Relaxed structures: Im-3m Na(110) on P63/mmc Tc(0001)

8 cells of Na(110) on 15 of Tc(0001), with [001] along [11-20]; the film is strained by +0.0% and −2.0% in the plane and +1.4% along its normal. The learned potential PET-MAD placed the film on the substrate, for up to three pairs of terminations. DFT then relaxed up to 6 Å on each side of the interface, with the rest of the substrate held and the rest of the film rigid, and the same atoms of each slab alone.

The interface (Na32Tc90), relaxed in r2SCAN+rVV10:
122
Lattice="-8.2 0 0 4.1 -11.8356 0 0 0 35.84" pbc="T T F"
Tc -4.095 -10.254 6.665
Tc -1.361 -10.254 6.665
Tc 1.372 -10.254 6.665
Tc -5.461 -7.887 6.665
Tc -2.728 -7.887 6.665
Tc 0.005 -7.887 6.665
Tc -4.095 -5.52 6.665
Tc -1.362 -5.52 6.665
Tc 1.372 -5.52 6.665
Tc -5.462 -3.153 6.665
Tc -2.728 -3.153 6.665
Tc 0.005 -3.153 6.665
Tc -6.828 -0.786 6.665
Tc -4.095 -0.786 6.665
Tc -1.361 -0.786 6.665
Tc -2.728 -11.041 8.763
Tc 0.006 -11.041 8.763
Tc 2.739 -11.041 8.763
Tc -4.094 -8.674 8.763
Tc -1.361 -8.674 8.763
Tc 1.372 -8.674 8.763
Tc -5.461 -6.306 8.763
Tc -2.728 -6.306 8.763
Tc 0.006 -6.306 8.763
Tc -6.828 -3.939 8.763
Tc -4.094 -3.939 8.763
Tc -1.361 -3.939 8.763
Tc -5.461 -1.572 8.763
Tc -2.728 -1.572 8.763
Tc 0.006 -1.572 8.763
Tc -4.099 -10.259 10.971
Tc -1.366 -10.259 10.971
Tc 1.368 -10.259 10.971
Tc -2.732 -7.892 10.971
Tc 0.001 -7.892 10.971
Tc 2.734 -7.892 10.971
Tc -4.099 -5.525 10.971
Tc -1.366 -5.525 10.971
Tc 1.368 -5.525 10.971
Tc -5.466 -3.158 10.971
Tc -2.732 -3.158 10.971
Tc 0.001 -3.158 10.971
Tc -6.832 -0.791 10.971
Tc -4.099 -0.791 10.971
Tc -1.366 -0.791 10.971
Tc -2.747 -11.034 13.082
Tc -0.015 -11.028 13.08
Tc 2.721 -11.032 13.081
Tc -4.113 -8.669 13.079
Tc -1.383 -8.663 13.076
Tc 1.354 -8.66 13.073
Tc -5.478 -6.295 13.076
Tc -2.749 -6.299 13.079
Tc -0.015 -6.291 13.072
Tc -4.113 -3.929 13.083
Tc -1.382 -3.928 13.08
Tc 1.354 -3.925 13.077
Tc -5.479 -1.56 13.084
Tc -2.747 -1.561 13.084
Tc -0.013 -1.562 13.082
Tc -0.011 -7.918 15.333
Tc 1.37 -5.541 15.339
Tc -4.098 -10.275 15.396
Tc -1.381 -10.282 15.376
Tc 1.369 -10.288 15.356
Tc -5.455 -7.911 15.36
Tc -2.743 -7.905 15.388
Tc -4.097 -5.535 15.39
Tc -1.381 -5.537 15.363
Tc -5.465 -3.171 15.382
Tc -2.74 -3.171 15.393
Tc -0.005 -3.17 15.367
Tc -6.838 -0.804 15.393
Tc -4.105 -0.813 15.384
Tc -1.367 -0.808 15.385
Tc -0.003 -11.021 17.4
Tc 2.719 -11.04 17.426
Tc -1.36 -8.675 17.407
Tc 1.352 -8.668 17.362
Tc -5.49 -6.324 17.401
Tc -2.732 -6.316 17.446
Tc 0.001 -6.332 17.356
Tc -1.364 -3.965 17.418
Tc 1.353 -3.989 17.393
Tc -5.477 -1.589 17.437
Tc -2.739 -1.56 17.433
Tc -0.007 -1.617 17.432
Tc -2.737 -11.063 17.457
Tc -4.117 -8.681 17.452
Tc -4.114 -3.945 17.451
Na -2.457 -9.096 20.178
Na 1.754 -9.105 20.194
Na -4.413 -6.068 20.187
Na -0.425 -6.058 20.198
Na -6.491 -3.076 20.18
Na -2.438 -3.094 20.177
Na -4.48 -0.2 20.179
Na -0.333 -0.193 20.168
Na -4.455 -9.056 23.325
Na -0.362 -9.056 23.297
Na -2.415 -6.098 23.328
Na 1.692 -6.099 23.301
Na -4.46 -3.138 23.312
Na -0.362 -3.141 23.3
Na -6.512 -0.181 23.31
Na -2.406 -0.178 23.297
Na -2.409 -9.052 26.375
Na 1.691 -9.052 26.375
Na -4.459 -6.093 26.375
Na -0.359 -6.093 26.375
Na -6.509 -3.134 26.375
Na -2.409 -3.134 26.375
Na -4.459 -0.175 26.375
Na -0.359 -0.175 26.375
Na -4.459 -9.048 29.372
Na -0.359 -9.048 29.372
Na -2.409 -6.089 29.372
Na 1.691 -6.089 29.372
Na -4.459 -3.13 29.372
Na -0.359 -3.13 29.372
Na -6.509 -0.171 29.372
Na -2.409 -0.171 29.372

The strained slab of Im-3m Na(110) alone (Na32), relaxed in r2SCAN+rVV10:
32
Lattice="-8.2 0 0 4.1 -11.8356 0 0 0 22.4" pbc="T T F"
Na -2.407 -9.043 6.704
Na 1.693 -9.043 6.704
Na -4.457 -6.084 6.704
Na -0.357 -6.084 6.704
Na -6.507 -3.125 6.704
Na -2.407 -3.125 6.704
Na -4.457 -0.166 6.704
Na -0.357 -0.166 6.704
Na -4.457 -9.043 9.703
Na -0.357 -9.043 9.703
Na -2.407 -6.084 9.703
Na 1.693 -6.084 9.703
Na -4.457 -3.125 9.703
Na -0.357 -3.125 9.703
Na -6.507 -0.166 9.703
Na -2.407 -0.166 9.703
Na -2.406 -9.048 12.699
Na 1.694 -9.048 12.699
Na -4.456 -6.09 12.699
Na -0.356 -6.09 12.699
Na -6.506 -3.131 12.699
Na -2.406 -3.131 12.699
Na -4.456 -0.172 12.699
Na -0.356 -0.172 12.699
Na -4.455 -9.044 15.696
Na -0.355 -9.044 15.696
Na -2.405 -6.085 15.696
Na 1.695 -6.085 15.696
Na -4.455 -3.127 15.696
Na -0.355 -3.127 15.696
Na -6.505 -0.168 15.696
Na -2.405 -0.168 15.696
